Relaxed point defects in Ti4Ta2C5 (C2/m)

Each is one defect in a periodic cell, named by the atoms that it adds and removes. Nearby atoms may have rearranged, and its site needn't be the most stable one. Unless it was free, the lattice is the bulk crystal's, which may come from another functional.

One C vacancy (C29Ta12Ti24), relaxed in r2SCAN:
65
Lattice="3.61 0 -10.0613 -4.4515 -4.6566 -10.0714 -8.903 0 -20.1428" pbc="T T T"
Ta -7.86 -4.653 -34.057
C -7.076 -3.086 -32.721
Ta -6.285 -4.656 -31.396
Ti -8.819 -2.999 -31.432
Ti -6.121 -1.66 -31.445
C -7.967 -1.548 -30.2
Ti -7.133 -3.003 -28.95
C -8.883 -3.087 -27.693
C -6.195 -1.541 -27.689
Ti -10.641 -3.009 -26.428
Ti -5.258 -3.003 -26.427
Ti -7.94 -1.638 -26.427
Ta -5.37 -0.036 -26.323
C -9.783 -4.654 -25.181
C -7.101 -3.095 -25.173
C -9.784 -1.562 -25.176
C -4.424 -1.548 -25.177
Ta -6.106 -4.656 -23.982
Ti -8.946 -3.001 -23.944
Ti -3.572 -2.999 -23.945
Ti -6.27 -1.66 -23.933
C -5.315 -3.086 -22.657
C -8 -1.575 -22.658
C -2.626 -1.568 -22.653
Ti -7.055 -3.001 -21.372
Ti -1.684 -3 -21.357
Ti -4.369 -1.662 -21.378
Ta -4.531 -4.653 -21.321
Ta -7.21 -0.005 -21.327
C -6.218 -4.654 -20.136
C -0.847 -4.653 -20.132
C -8.9 -3.095 -20.143
C -3.524 -3.094 -20.133
C -6.216 -1.562 -20.141
C -0.844 -1.567 -20.123
C -3.526 -0.004 -20.133
Ti -5.36 -3.009 -18.888
Ti -8.061 -1.638 -18.889
Ti -2.711 -1.587 -18.932
Ta -5.226 -0.006 -18.944
C -7.118 -3.087 -17.623
C -4.407 -1.582 -17.623
Ti -6.166 -1.648 -16.362
Ti -3.548 -3.017 -16.313
Ti -0.777 -1.587 -16.303
Ta -3.624 -0.008 -16.298
C -2.641 -4.653 -15.103
C -5.322 -3.09 -15.11
C 0.036 -3.094 -15.102
C -2.644 -1.567 -15.111
C 0.038 -0.004 -15.102
Ti -1.804 -3 -13.878
Ti -4.487 -1.653 -13.858
Ti 0.881 -1.662 -13.856
C -3.549 -3.097 -12.587
C -0.862 -1.568 -12.582
Ti -2.611 -1.653 -11.315
C -1.776 -3.09 -10.064
Ti -3.549 -3.017 -8.861
Ta -3.474 -0.008 -8.876
Ta 1.882 -0.036 -8.912
Ti -0.932 -1.648 -8.811
C -2.691 -1.582 -7.551
Ta -1.872 -0.006 -6.229
Ta 0.112 -0.005 -3.847
